Relaxed point defects in Pd7Ni (Fm-3m)

Each is one defect in a periodic cell, named by the atoms that it adds and removes. Nearby atoms may have rearranged, and its site needn't be the most stable one. Unless it was free, the lattice is the bulk crystal's, which may come from another functional.

One interstitial H atom (HNi4Pd28, net moment 12.4 μB), relaxed in r2SCAN with the lattice free:
33
Lattice="0.009 0.009 -7.7708 7.7798 0 -7.7798 0.0181 -7.7617 -7.7617" pbc="T T T"
Pd 3.918 -5.811 -17.481
Pd 7.788 -1.942 -17.493
Pd 7.756 -5.778 -17.448
Pd 1.971 -5.811 -15.534
Pd 5.841 -5.82 -15.538
Ni 7.79 -3.872 -15.542
Pd 5.847 -1.936 -15.548
Pd 7.783 0 -15.549
Pd 3.914 -5.82 -13.612
Pd 7.788 -5.823 -13.612
Pd 5.847 -3.878 -13.606
Pd 3.905 -1.936 -13.606
Pd 7.787 -1.944 -13.614
Pd 2.005 -5.778 -11.697
Pd 5.841 -5.823 -11.665
Ni 3.911 -3.872 -11.663
Pd 7.783 -3.879 -11.67
Pd 1.96 -1.942 -11.665
Pd 5.838 -1.944 -11.666
Ni 7.716 -0.067 -11.736
Pd 3.904 0 -11.67
H 0.986 -6.797 -10.687
Pd 1.962 -3.874 -9.71
Pd 5.832 -3.877 -9.719
Pd 3.905 -1.951 -9.719
Pd 1.996 -0.036 -9.677
Pd 5.832 -0.004 -9.722
Pd 3.9 -3.883 -7.773
Pd 1.954 -1.951 -7.768
Ni 3.902 -0.002 -7.771
Pd 1.954 -3.877 -5.841
Pd 1.951 -0.004 -5.841
Pd 5.829 -0.005 -5.844
